Relaxed structures from a DFT study of Mo on Al's site at the coherent twin boundary on (111) in Al3Sc (Pm-3m); a mirror twin

They can include metastable forms, forms that only their symmetry keeps from distorting, and reference structures, such as a clean host or a free molecule. Many lattices were held, and may come from another functional. Learned potentials proposed many of the starting structures, and made any amorphous part.

A periodic cell with the fault and a point defect at one site (125 Al, 1 Mo and 42 Sc atoms), relaxed in r2SCAN:
168
Lattice="8.668 -5.0045 0 0 10.0089 0 0 0 32.944" pbc="T T T"
Sc 5.774 -3.333 1.228
Al 8.666 -3.333 1.233
Al 1.443 -0.834 1.231
Al 4.33 -0.834 1.233
Al 7.222 -0.833 1.231
Sc 2.884 1.671 1.228
Al 5.776 1.666 1.228
Al 1.443 4.172 1.23
Al 4.331 4.172 1.228
Al 7.224 4.173 1.228
Sc 0 6.673 1.221
Al 2.887 6.673 1.23
Al 7.228 -2.496 3.587
Sc 0 0.004 3.597
Al 2.887 -0.007 3.587
Sc 5.775 -0.002 3.597
Al 1.451 2.508 3.601
Al 4.317 2.498 3.587
Al 7.233 2.497 3.571
Al 0.001 5.005 3.593
Sc 2.887 5.006 3.589
Al 5.774 5.021 3.587
Al 1.445 7.506 3.593
Al 4.332 7.498 3.601
Al 7.233 -4.167 5.937
Al 5.771 -1.683 5.933
Al 1.454 0.848 5.933
Al 4.336 0.824 5.937
Sc 5.813 3.316 5.886
Al 1.456 5.832 5.949
Al 7.233 0.827 5.951
Sc 0 3.343 5.979
Al 2.94 3.371 6.021
Al 4.329 5.777 6.021
Al 0.011 8.336 5.951
Sc 2.884 8.337 5.979
Al 8.662 -3.437 8.291
Sc 5.799 -3.3 8.291
Al 4.418 -0.778 8.291
Al 7.138 -0.761 8.291
Sc 2.868 1.633 8.291
Al 5.754 1.678 8.291
Mo 4.417 4.123 8.291
Al 1.663 4.214 8.291
Al 7.202 4.186 8.291
Al 2.961 6.462 8.291
Sc 0.032 6.654 8.291
Al 1.338 9.212 8.291
Al 7.233 -4.167 10.645
Al 5.771 -1.683 10.649
Al 1.454 0.848 10.649
Al 4.336 0.824 10.645
Al 7.233 0.827 10.631
Sc 0 3.343 10.603
Al 2.94 3.371 10.561
Al 1.456 5.832 10.633
Al 4.329 5.777 10.561
Al 0.011 8.336 10.631
Sc 2.884 8.337 10.603
Sc 5.813 3.316 10.696
Al 7.228 -2.496 12.994
Sc 0 0.004 12.984
Al 2.887 -0.007 12.994
Sc 5.775 -0.002 12.984
Al 1.451 2.508 12.981
Al 4.317 2.498 12.995
Al 7.233 2.497 13.011
Al 0.001 5.005 12.989
Sc 2.887 5.006 12.993
Al 5.774 5.021 12.995
Al 1.445 7.506 12.989
Al 4.332 7.498 12.981
Al 8.666 -3.333 15.349
Al 4.33 -0.834 15.349
Sc 5.774 -3.333 15.354
Al 1.443 -0.834 15.351
Al 7.222 -0.833 15.351
Sc 2.884 1.671 15.354
Al 5.776 1.666 15.353
Al 1.443 4.172 15.352
Al 4.331 4.172 15.354
Al 7.224 4.173 15.353
Sc 0 6.673 15.36
Al 2.887 6.673 15.352
Al 7.221 -4.169 17.711
Sc 2.885 -1.665 17.711
Al 5.775 -1.665 17.71
Sc 8.663 -1.666 17.711
Al 1.44 0.836 17.71
Al 4.331 0.836 17.711
Al 7.22 0.836 17.713
Al 2.886 3.341 17.71
Sc 5.776 3.338 17.711
Al 8.664 3.339 17.713
Al 1.443 5.84 17.712
Al 4.329 5.839 17.71
Sc 8.663 -5.001 20.078
Al 4.328 -2.499 20.07
Al 7.22 -2.499 20.07
Al 2.885 0.002 20.07
Sc 5.773 0.003 20.078
Al 8.663 0.002 20.071
Al 1.439 2.506 20.07
Al 4.331 2.506 20.071
Al 7.218 2.506 20.072
Sc 2.885 5.007 20.077
Al 5.774 5.005 20.071
Al 1.44 7.51 20.071
Sc 5.773 -3.334 22.438
Al 8.662 -3.332 22.421
Al 1.44 -0.832 22.421
Al 4.327 -0.831 22.421
Al 7.219 -0.832 22.421
Sc 2.884 1.672 22.438
Al 5.774 1.672 22.42
Sc 8.662 1.672 22.438
Al 1.438 4.173 22.42
Al 4.33 4.173 22.42
Al 7.217 4.173 22.42
Al 2.884 6.677 22.42
Al 7.292 -4.21 24.763
Sc 2.883 -1.665 24.763
Sc 8.663 -1.664 24.763
Al 5.773 -1.58 24.763
Al 1.365 0.795 24.763
Al 4.403 0.794 24.763
Al 7.143 0.795 24.763
Sc 5.772 3.34 24.763
Al 2.883 3.425 24.763
Al 8.662 3.425 24.763
Al 1.513 5.799 24.763
Al 4.254 5.8 24.763
Sc 5.773 -3.334 27.088
Al 8.662 -3.332 27.105
Al 1.44 -0.832 27.105
Al 4.327 -0.831 27.105
Al 7.219 -0.832 27.105
Sc 2.884 1.672 27.088
Al 5.774 1.672 27.106
Sc 8.662 1.672 27.088
Al 1.438 4.173 27.106
Al 4.33 4.173 27.106
Al 7.217 4.173 27.106
Al 2.884 6.677 27.106
Sc 8.663 -5.001 29.448
Sc 5.773 0.003 29.448
Sc 2.885 5.007 29.449
Al 4.328 -2.499 29.456
Al 7.22 -2.499 29.456
Al 2.885 0.002 29.456
Al 8.663 0.002 29.455
Al 1.439 2.506 29.456
Al 4.331 2.506 29.455
Al 7.218 2.506 29.454
Al 5.774 5.005 29.455
Al 1.44 7.51 29.455
Al 7.221 -4.169 31.815
Sc 2.885 -1.665 31.815
Al 5.775 -1.665 31.815
Sc 8.663 -1.666 31.815
Al 1.44 0.836 31.815
Al 4.331 0.836 31.815
Al 7.22 0.836 31.812
Al 2.886 3.341 31.816
Sc 5.776 3.338 31.815
Al 8.664 3.339 31.812
Al 1.443 5.84 31.814
Al 4.329 5.839 31.816

A periodic cell with the fault and a point defect at one site (125 Al, 1 Mo and 42 Sc atoms), relaxed in r2SCAN:
168
Lattice="8.668 -5.0045 0 0 10.0089 0 0 0 32.944" pbc="T T T"
Sc 5.794 -3.319 1.228
Al 1.47 -0.822 1.239
Al 4.344 -0.817 1.238
Al 7.236 -0.82 1.226
Al 0.024 1.684 1.239
Sc 2.913 1.682 1.225
Al 5.799 1.678 1.231
Al 1.464 4.17 1.238
Al 4.353 4.183 1.231
Al 7.238 4.179 1.229
Sc 0.022 6.677 1.228
Al 2.908 6.677 1.226
Al 4.34 -2.477 3.581
Al 7.232 -2.494 3.588
Sc -0.001 0 3.574
Sc 5.803 0.013 3.597
Al 4.353 2.513 3.585
Al 7.241 2.511 3.6
Al 0.025 4.997 3.581
Sc 2.913 5.019 3.597
Al 5.795 5.016 3.6
Al 1.457 7.51 3.588
Al 2.869 0.057 3.672
Al 1.484 2.457 3.672
Al 5.783 -1.667 5.944
Al 4.243 0.85 5.927
Al 7.219 0.85 5.945
Al 2.857 3.25 5.927
Al 1.448 5.842 5.944
Al 4.346 5.827 5.945
Al 7.315 -4.182 5.965
Sc 8.654 -1.632 5.964
Mo 1.442 0.832 5.966
Sc 5.78 3.337 5.961
Sc 2.914 8.31 5.964
Al 0.036 8.426 5.965
Al 1.382 -0.77 8.234
Al 0.024 1.582 8.234
Al 4.408 -0.797 8.303
Al 7.145 -0.809 8.303
Al 5.769 1.582 8.278
Sc 2.892 1.669 8.311
Sc 8.651 1.656 8.291
Al 1.514 4.216 8.303
Al 4.255 4.205 8.278
Al 7.276 4.201 8.294
Al 2.872 6.592 8.303
Sc 5.76 6.664 8.291
Al 5.775 -1.681 10.636
Sc 8.664 -1.675 10.625
Al 1.425 0.822 10.636
Al 4.326 0.829 10.646
Al 7.212 0.826 10.636
Al 2.881 3.332 10.646
Sc 5.763 3.327 10.629
Al 8.658 3.344 10.616
Al 1.432 5.842 10.636
Al 4.322 5.833 10.636
Al 7.225 5.826 10.616
Sc 2.882 8.341 10.625
Al 7.214 -2.51 12.992
Al 2.878 -0.005 12.991
Sc 5.77 -0.008 12.986
Al 8.657 -0.004 12.992
Al 1.435 2.495 12.991
Al 4.326 2.497 12.994
Al 7.214 2.495 12.99
Sc 2.878 5.001 12.986
Al 5.768 5 12.99
Sc 8.655 4.997 12.979
Al 1.433 7.503 12.992
Al 4.325 7.5 12.992
Al 8.658 -3.343 15.35
Al 4.324 -0.84 15.351
Al 7.212 -0.84 15.351
Sc 2.879 1.662 15.352
Al 5.769 1.662 15.35
Sc 8.658 1.663 15.354
Al 1.434 4.164 15.351
Al 4.324 4.165 15.35
Al 7.214 4.165 15.351
Al 2.879 6.666 15.351
Sc 5.769 6.667 15.354
Al 1.434 9.17 15.35
Al 5.769 -1.672 17.709
Sc 8.657 -1.674 17.708
Al 1.434 0.828 17.709
Al 4.324 0.828 17.709
Al 7.213 0.827 17.709
Al 2.879 3.33 17.709
Sc 5.769 3.33 17.709
Al 8.658 3.333 17.709
Al 1.436 5.832 17.709
Al 4.323 5.833 17.709
Al 7.215 5.832 17.709
Sc 2.879 8.335 17.708
Al 7.217 -2.506 20.069
Al 2.881 -0.006 20.069
Sc 5.77 -0.005 20.075
Al 8.66 -0.007 20.068
Al 1.436 2.498 20.069
Al 4.327 2.498 20.069
Al 7.214 2.498 20.069
Sc 2.881 4.999 20.075
Al 5.771 4.998 20.069
Sc 8.659 4.999 20.075
Al 1.438 7.503 20.069
Al 4.324 7.503 20.068
Al 8.662 -3.339 22.418
Al 4.327 -0.838 22.418
Al 7.219 -0.839 22.418
Sc 2.883 1.665 22.437
Al 5.773 1.666 22.418
Sc 8.662 1.664 22.436
Al 1.438 4.166 22.418
Al 4.33 4.167 22.418
Al 7.217 4.167 22.418
Al 2.883 6.671 22.418
Sc 5.772 6.669 22.436
Al 1.439 9.171 22.418
Sc 8.666 -1.67 24.762
Al 5.777 -1.584 24.761
Al 1.368 0.79 24.762
Al 4.406 0.79 24.761
Al 7.147 0.79 24.761
Sc 5.775 3.334 24.761
Al 2.887 3.421 24.761
Al 8.666 3.421 24.761
Al 1.517 5.795 24.761
Al 4.257 5.795 24.761
Al 7.296 5.794 24.761
Sc 2.887 8.34 24.762
Sc 5.781 -3.335 27.086
Al 1.448 -0.833 27.105
Al 4.336 -0.833 27.105
Al 7.228 -0.834 27.105
Al 0.003 1.67 27.105
Sc 2.891 1.669 27.087
Al 5.782 1.672 27.105
Al 1.447 4.171 27.105
Al 4.339 4.171 27.105
Al 7.225 4.172 27.104
Sc 0.003 6.674 27.086
Al 2.891 6.676 27.105
Sc 0.007 0.004 29.447
Sc 5.787 0.005 29.446
Sc 2.898 5.009 29.446
Al 4.341 -2.496 29.456
Al 7.232 -2.497 29.456
Al 2.898 0.005 29.457
Al 1.453 2.507 29.457
Al 4.344 2.508 29.456
Al 7.231 2.508 29.453
Al 0.008 5.007 29.456
Al 5.788 5.008 29.453
Al 1.454 7.512 29.456
Al 7.237 -4.161 31.816
Sc 2.905 -1.658 31.82
Al 5.792 -1.656 31.817
Al 1.46 0.843 31.816
Al 4.35 0.842 31.814
Al 7.237 0.842 31.814
Sc 0.016 3.345 31.82
Al 2.904 3.346 31.814
Sc 5.794 3.345 31.815
Al 1.461 5.844 31.817
Al 4.347 5.846 31.814
Al 0.015 8.348 31.816

A periodic cell with the fault and a point defect at one site (125 Al, 1 Mo and 42 Sc atoms), relaxed in r2SCAN:
168
Lattice="8.668 -5.0045 0 0 10.0089 0 0 0 32.944" pbc="T T T"
Sc 5.8 -3.321 1.228
Al 1.456 -0.83 1.244
Al 4.348 -0.829 1.233
Al 7.225 -0.805 1.224
Al 0.009 1.676 1.244
Sc 2.881 1.664 1.206
Al 1.456 4.18 1.233
Al 7.239 4.179 1.229
Sc 0.023 6.683 1.228
Al 2.915 6.66 1.224
Al 5.757 1.724 1.313
Al 4.371 4.124 1.313
Al 7.229 -2.518 3.595
Sc 5.797 -0.033 3.605
Al 8.666 0.002 3.598
Al 2.919 0.086 3.615
Al 1.535 2.485 3.615
Mo 4.332 2.501 3.588
Al 7.124 2.518 3.574
Al 5.742 4.91 3.574
Sc 2.87 5.037 3.605
Sc 8.667 5.004 3.6
Al 1.433 7.519 3.595
Al 4.335 7.504 3.598
Al 4.296 0.881 5.87
Al 2.911 3.28 5.87
Al 8.653 3.322 5.935
Al 7.204 5.832 5.935
Al 5.754 -1.658 5.962
Sc 8.646 -1.681 5.972
Al 1.419 0.82 5.955
Al 7.213 0.822 5.953
Sc 5.776 3.335 5.988
Al 1.441 5.812 5.962
Al 4.318 5.835 5.953
Sc 2.867 8.328 5.972
Al 8.643 -3.433 8.291
Al 4.388 -0.795 8.288
Al 7.132 -0.805 8.303
Al 5.751 1.566 8.282
Sc 2.863 1.653 8.296
Sc 8.647 1.652 8.293
Al 1.506 4.198 8.288
Al 4.232 4.198 8.282
Al 7.278 4.202 8.292
Al 2.869 6.579 8.303
Sc 5.754 6.663 8.293
Al 1.349 9.201 8.291
Al 5.761 -1.68 10.637
Sc 8.65 -1.679 10.622
Al 1.427 0.824 10.637
Al 4.317 0.822 10.633
Al 7.208 0.825 10.636
Al 2.871 3.327 10.633
Sc 5.759 3.325 10.614
Al 8.649 3.326 10.635
Al 1.426 5.829 10.637
Al 4.319 5.829 10.636
Al 7.205 5.828 10.635
Sc 2.871 8.331 10.622
Al 7.206 -2.512 12.988
Al 2.875 -0.007 12.989
Sc 5.764 -0.008 12.982
Al 8.653 -0.005 12.987
Al 1.432 2.493 12.989
Al 4.318 2.493 12.987
Al 7.208 2.494 12.987
Sc 2.875 4.996 12.982
Al 5.764 4.995 12.987
Sc 8.653 4.996 12.982
Al 1.427 7.497 12.988
Al 4.322 7.496 12.987
Al 8.658 -3.344 15.349
Al 4.325 -0.839 15.349
Al 7.212 -0.838 15.349
Al 5.768 1.663 15.347
Al 1.436 4.165 15.349
Al 4.325 4.164 15.347
Al 7.214 4.165 15.349
Al 2.88 6.665 15.349
Al 1.433 9.17 15.349
Sc 2.878 1.662 15.352
Sc 8.658 1.662 15.351
Sc 5.769 6.667 15.351
Al 5.774 -1.669 17.708
Sc 8.663 -1.671 17.706
Al 1.437 0.83 17.708
Al 4.329 0.831 17.708
Al 7.218 0.831 17.708
Al 2.884 3.334 17.708
Sc 5.773 3.333 17.705
Al 8.662 3.335 17.708
Al 1.441 5.835 17.708
Al 4.329 5.835 17.708
Al 7.219 5.834 17.708
Sc 2.884 8.338 17.706
Al 4.334 -2.501 20.068
Al 7.226 -2.501 20.069
Sc 0.001 0.001 20.076
Al 2.89 -0.001 20.068
Sc 5.78 0.001 20.075
Al 1.444 2.504 20.068
Al 4.336 2.503 20.068
Al 7.223 2.503 20.067
Al 0.001 5.003 20.068
Sc 2.891 5.005 20.075
Al 5.779 5.004 20.067
Al 1.447 7.508 20.069
Sc 5.786 -3.332 22.436
Al 1.452 -0.831 22.419
Al 4.339 -0.831 22.418
Al 7.231 -0.831 22.418
Al 0.007 1.673 22.419
Sc 2.896 1.672 22.436
Al 5.786 1.674 22.418
Al 1.45 4.173 22.418
Al 4.343 4.173 22.418
Al 7.229 4.174 22.419
Sc 0.007 6.677 22.436
Al 2.896 6.678 22.418
Al 7.311 -4.207 24.761
Sc 2.902 -1.662 24.761
Al 5.79 -1.575 24.762
Al 1.382 0.798 24.762
Al 4.419 0.799 24.761
Al 7.16 0.798 24.762
Sc 0.012 3.344 24.761
Sc 5.791 3.343 24.762
Al 2.901 3.428 24.761
Al 1.531 5.802 24.762
Al 4.271 5.801 24.762
Al 0.012 8.435 24.761
Sc 5.796 -3.326 27.083
Al 1.463 -0.825 27.103
Al 4.348 -0.826 27.106
Al 7.24 -0.825 27.106
Al 0.017 1.679 27.103
Sc 2.904 1.677 27.089
Al 5.794 1.68 27.107
Al 1.459 4.178 27.106
Al 4.352 4.178 27.107
Al 7.238 4.179 27.104
Sc 0.017 6.682 27.083
Al 2.905 6.682 27.106
Sc 0.019 0.011 29.444
Al 4.354 -2.492 29.458
Al 7.243 -2.49 29.455
Al 2.907 0.008 29.459
Sc 5.799 0.014 29.452
Al 1.46 2.514 29.459
Al 4.355 2.514 29.456
Al 7.242 2.514 29.454
Al 0.018 5.016 29.458
Sc 2.911 5.015 29.452
Al 5.798 5.015 29.454
Al 1.465 7.517 29.455
Al 7.245 -4.159 31.817
Sc 2.913 -1.662 31.822
Al 5.799 -1.66 31.81
Al 1.458 0.842 31.81
Al 4.364 0.846 31.825
Al 7.233 0.851 31.824
Sc 0.017 3.354 31.822
Al 2.915 3.356 31.825
Sc 5.803 3.351 31.81
Al 4.354 5.839 31.824
Al 1.461 5.852 31.81
Al 0.021 8.354 31.817

A periodic cell with the fault and a point defect at one site (125 Al, 1 Mo and 42 Sc atoms), relaxed in r2SCAN:
168
Lattice="8.668 -5.0045 0 0 10.0089 0 0 0 32.944" pbc="T T T"
Al 8.633 -3.428 1.212
Sc 5.759 -3.304 1.232
Al 4.327 -0.817 1.234
Al 7.221 -0.834 1.234
Sc 2.89 1.669 1.232
Al 1.456 4.156 1.234
Mo 7.223 4.17 1.231
Sc 0.019 6.639 1.232
Al 2.889 6.671 1.234
Al 1.348 9.19 1.212
Al 5.812 1.758 1.257
Al 4.429 4.154 1.257
Al 7.184 2.549 3.516
Al 5.799 4.947 3.516
Al 7.211 -2.506 3.597
Sc 0.006 0.003 3.625
Al 2.876 -0.008 3.585
Sc 5.756 -0.016 3.608
Al 8.642 0.011 3.605
Al 1.431 2.495 3.585
Al 4.314 2.491 3.602
Sc 2.864 4.993 3.608
Al 1.435 7.498 3.597
Al 4.33 7.479 3.605
Al 4.31 0.822 5.949
Al 7.202 0.834 5.942
Al 2.867 3.322 5.949
Al 8.641 3.319 5.939
Al 4.324 5.82 5.942
Al 7.195 5.824 5.939
Al 5.758 -1.677 5.955
Sc 8.643 -1.676 5.963
Al 1.428 0.824 5.954
Sc 5.752 3.321 5.973
Al 1.427 5.825 5.955
Sc 2.87 8.323 5.963
Al 8.648 -3.434 8.291
Al 4.388 -0.805 8.293
Al 7.132 -0.802 8.291
Al 5.758 1.574 8.294
Sc 2.869 1.656 8.3
Sc 8.645 1.659 8.291
Al 1.497 4.202 8.293
Al 4.242 4.199 8.294
Al 7.276 4.201 8.295
Al 2.871 6.577 8.291
Sc 5.759 6.658 8.291
Al 1.35 9.207 8.291
Al 5.763 -1.677 10.635
Sc 8.652 -1.679 10.621
Al 1.431 0.826 10.639
Al 4.318 0.825 10.637
Al 7.208 0.825 10.637
Al 2.874 3.327 10.637
Sc 5.762 3.327 10.622
Al 8.652 3.327 10.637
Al 1.429 5.829 10.635
Al 4.318 5.83 10.637
Al 7.207 5.829 10.637
Sc 2.872 8.332 10.621
Al 7.211 -2.509 12.989
Al 2.878 -0.005 12.989
Sc 5.768 -0.007 12.981
Al 8.657 -0.004 12.987
Al 1.435 2.495 12.989
Al 4.321 2.495 12.988
Al 7.212 2.495 12.989
Sc 2.878 4.998 12.981
Al 5.767 4.998 12.989
Sc 8.656 4.998 12.982
Al 1.432 7.499 12.989
Al 4.325 7.5 12.987
Al 8.663 -3.34 15.347
Al 4.33 -0.836 15.348
Al 7.217 -0.837 15.347
Al 5.774 1.664 15.348
Al 1.441 4.168 15.348
Al 4.328 4.168 15.348
Al 7.219 4.168 15.348
Al 2.884 6.669 15.347
Al 1.438 9.172 15.347
Sc 2.883 1.665 15.351
Sc 8.663 1.665 15.351
Sc 5.773 6.67 15.351
Al 7.225 -4.17 17.708
Sc 2.89 -1.668 17.704
Al 5.779 -1.667 17.707
Al 1.445 0.834 17.708
Al 4.336 0.834 17.707
Al 7.223 0.834 17.707
Sc 0.001 3.337 17.704
Al 2.89 3.338 17.707
Sc 5.779 3.337 17.706
Al 1.446 5.838 17.707
Al 4.333 5.838 17.707
Al 0.001 8.342 17.708
Al 4.339 -2.498 20.067
Al 7.231 -2.498 20.067
Sc 0.007 0.004 20.075
Al 2.896 0.002 20.067
Sc 5.786 0.003 20.074
Al 1.45 2.507 20.067
Al 4.341 2.506 20.068
Al 7.228 2.507 20.068
Al 0.006 5.007 20.067
Sc 2.896 5.009 20.074
Al 5.785 5.006 20.068
Al 1.452 7.511 20.067
Sc 5.79 -3.329 22.436
Al 1.457 -0.828 22.418
Al 4.345 -0.828 22.416
Al 7.236 -0.827 22.417
Al 0.012 1.676 22.418
Sc 2.9 1.675 22.435
Al 5.79 1.676 22.418
Al 1.455 4.177 22.416
Al 4.347 4.176 22.418
Al 7.233 4.176 22.419
Sc 0.012 6.679 22.436
Al 2.902 6.68 22.417
Al 7.314 -4.204 24.763
Sc 2.906 -1.658 24.758
Al 5.795 -1.575 24.763
Al 1.386 0.8 24.76
Al 4.425 0.801 24.76
Al 7.166 0.8 24.762
Sc 0.017 3.346 24.758
Sc 5.794 3.345 24.761
Al 2.906 3.431 24.76
Al 1.534 5.806 24.763
Al 4.276 5.806 24.762
Al 0.016 8.436 24.763
Sc 5.801 -3.325 27.091
Al 1.467 -0.824 27.103
Al 4.353 -0.825 27.103
Al 7.246 -0.826 27.107
Al 0.02 1.682 27.103
Sc 2.909 1.679 27.082
Al 5.798 1.679 27.106
Al 1.462 4.182 27.103
Al 4.353 4.181 27.106
Al 7.242 4.181 27.103
Sc 0.021 6.687 27.091
Al 2.907 6.688 27.107
Al 4.349 -2.487 29.449
Sc 0.024 0.014 29.442
Al 0.02 5.01 29.449
Al 7.245 -2.501 29.464
Al 2.91 0.011 29.456
Sc 5.802 0.006 29.45
Al 1.464 2.515 29.456
Al 4.35 2.511 29.452
Al 7.252 2.515 29.466
Sc 2.906 5.022 29.45
Al 5.804 5.023 29.466
Al 1.456 7.525 29.464
Sc 2.912 -1.657 31.815
Al 5.804 -1.677 31.807
Al 1.462 0.844 31.812
Al 4.348 0.839 31.828
Al 7.234 0.836 31.815
Al 2.901 3.346 31.828
Sc 5.773 3.333 31.797
Sc 0.021 3.351 31.815
Al 4.341 5.847 31.815
Al 1.45 5.865 31.807
Al 8.648 3.39 31.896
Al 7.26 5.794 31.896
